Relaxed structures from a DFT study of the aqueous equilibrium C7H5O3⁻ ⇌ C7H4O3²⁻ + H⁺; ligand, in any protonation state: salicylate

They can include metastable forms and fragments. Learned potentials proposed many of the starting structures.

A dissolved species (7 C, 4 H and 3 O atoms, charge -2, singlet), relaxed in B3LYP-D4 in a continuum of water:
14
pbc="F F F"
O -1.411 0.502 -2.031
C -0.886 0.272 -0.856
C -1.659 0.303 0.343
C -1.096 0.057 1.596
C 0.268 -0.235 1.726
C 1.056 -0.275 0.567
C 0.508 -0.03 -0.696
C 1.386 -0.081 -1.928
O 1.949 0.99 -2.298
O 1.511 -1.194 -2.518
H -2.727 0.53 0.256
H -1.733 0.093 2.486
H 0.711 -0.43 2.706
H 2.124 -0.502 0.646

A dissolved species with 12 outer waters (7 C, 28 H and 15 O atoms, charge -2, singlet), relaxed in B3LYP-D4 in a continuum of water:
50
pbc="F F F"
O -1.233 0.29 0.602
C -0.833 0.325 1.863
C -1.772 0.363 2.925
C -1.366 0.448 4.256
C -0.005 0.511 4.585
C 0.939 0.478 3.556
C 0.549 0.362 2.213
C 1.61 0.273 1.153
O 2.455 1.216 1.072
O 1.63 -0.75 0.408
H -2.835 0.332 2.673
H -2.121 0.472 5.047
H 0.316 0.582 5.627
H 2.005 0.524 3.792
O 4.321 1.496 -0.864
H 5.183 1.298 -0.47
H 3.665 1.375 -0.125
O -3.746 0.866 -0.106
H -2.833 0.675 0.258
H -3.553 1.106 -1.04
O -2.704 1.459 -2.67
H -2.416 0.562 -2.944
H -1.908 1.806 -2.2
O 2.975 -0.706 -1.901
H 3.592 0.041 -1.731
H 2.494 -0.778 -1.029
O 4.256 -3.03 -2.593
H 3.795 -2.188 -2.352
H 4.088 -3.138 -3.541
O 0.829 0.471 -3.214
H 0.084 -0.17 -3.217
H 1.591 0.001 -2.801
O -1.511 -1.067 -3.115
H -1.72 -1.759 -3.76
H -1.625 -1.486 -2.218
O -4.574 -1.724 -0.153
H -4.37 -0.75 -0.159
H -5.104 -1.875 -0.95
O -1.811 -1.993 -0.591
H -2.782 -2.068 -0.454
H -1.569 -1.142 -0.116
O -0.367 2.041 -1.237
H -0.61 1.389 -0.524
H 0.156 1.52 -1.889
O 0.286 -3.083 0.94
H -0.539 -2.906 0.441
H 0.789 -2.242 0.817
O 1.986 3.602 2.288
H 2.138 2.721 1.859
H 2.173 4.247 1.589

A dissolved species with 12 outer waters (7 C, 28 H and 15 O atoms, charge -2, singlet), relaxed in B3LYP-D4 in a continuum of water:
50
pbc="F F F"
O -1.215 -0.279 0.386
C -1.026 -0.4 1.694
C -2.128 -0.33 2.583
C -1.963 -0.415 3.964
C -0.683 -0.56 4.518
C 0.416 -0.621 3.662
C 0.271 -0.57 2.265
C 1.52 -0.684 1.428
O 2.48 0.099 1.714
O 1.587 -1.561 0.519
H -3.124 -0.199 2.153
H -2.84 -0.362 4.615
H -0.546 -0.623 5.6
H 1.421 -0.732 4.078
O 2.937 -1.12 -1.834
H 2.472 -1.323 -0.986
H 2.309 -0.522 -2.307
O 1.827 2.725 1.134
H 2.059 1.828 1.47
H 2.588 2.962 0.555
O -0.637 -2.557 -0.737
H 0.271 -2.483 -0.366
H -1.003 -1.694 -0.373
O -3.402 0.736 -0.73
H -2.627 0.327 -0.245
H -3.101 1.652 -0.917
O 0.046 1.749 -0.754
H -0.384 0.964 -0.301
H 0.674 2.127 -0.092
O -1.975 -4.327 0.89
H -2.149 -5.122 0.364
H -1.488 -3.722 0.276
O -0.791 -1.539 -3.325
H -1.698 -1.15 -3.304
H -0.695 -1.975 -2.445
O 4.025 3.092 -0.566
H 4.233 2.122 -0.48
H 3.712 3.199 -1.477
O 1.038 0.515 -3.022
H 0.357 -0.187 -3.17
H 0.72 1 -2.223
O -3.346 -0.445 -3.174
H -3.465 0.266 -3.821
H -3.387 0.004 -2.286
O 4.469 0.448 -0.127
H 3.803 0.294 0.592
H 4.079 -0.061 -0.875
O -2.167 3.233 -1.244
H -2.171 3.458 -2.186
H -1.304 2.764 -1.094

A dissolved species with 12 outer waters (7 C, 28 H and 15 O atoms, charge -2, singlet), relaxed in B3LYP-D4 in a continuum of water:
50
pbc="F F F"
O -0.854 0.801 0.227
C -0.979 0.144 1.367
C -2.058 0.41 2.247
C -2.238 -0.315 3.424
C -1.355 -1.349 3.769
C -0.282 -1.63 2.917
C -0.073 -0.891 1.746
C 1.125 -1.197 0.894
O 2.017 -0.309 0.778
O 1.2 -2.34 0.341
H -2.762 1.201 1.974
H -3.084 -0.079 4.076
H -1.495 -1.92 4.69
H 0.418 -2.431 3.168
O 0.918 2.23 -1.136
H 0.348 1.633 -0.574
H 1.676 1.674 -1.417
O -1.253 -0.711 -1.932
H -0.351 -0.996 -2.211
H -1.098 -0.138 -1.126
O 1.278 -1.726 -2.478
H 1.928 -0.995 -2.396
H 1.285 -2.115 -1.58
O -0.989 3.25 -2.866
H -1.376 2.46 -3.308
H -0.238 2.891 -2.338
O -1.32 -3.152 -0.502
H -1.472 -2.343 -1.039
H -0.426 -2.985 -0.121
O 1.696 4.028 0.743
H 2.543 4.415 0.476
H 1.445 3.42 -0.001
O 2.031 1.844 2.515
H 1.986 1.082 1.89
H 1.939 2.635 1.943
O -2.508 2.826 -0.443
H -2.085 3.086 -1.287
H -1.943 2.067 -0.131
O -3.112 -3.175 1.588
H -2.463 -3.151 0.842
H -2.696 -2.635 2.281
O 2.943 0.354 -1.639
H 3.899 0.497 -1.697
H 2.763 0.038 -0.714
O 3.778 -3.1 -0.285
H 2.859 -2.803 -0.072
H 4.16 -2.356 -0.773
O -2.143 0.937 -3.901
H -1.753 0.614 -4.727
H -1.827 0.303 -3.203
